Relaxed crystal structures

CdZnTeSe (R3m), relaxed in r2SCAN+rVV10:
{"group": "R3m", "cell": {"a": 4.309, "c": 21.075}, "sites": [["Cd", "3a", 0, 0, 0], ["Zn", "3a", 0, 0, 0.4918], ["Te", "3a", 0, 0, 0.8665], ["Se", "3a", 0, 0, 0.3761]]}
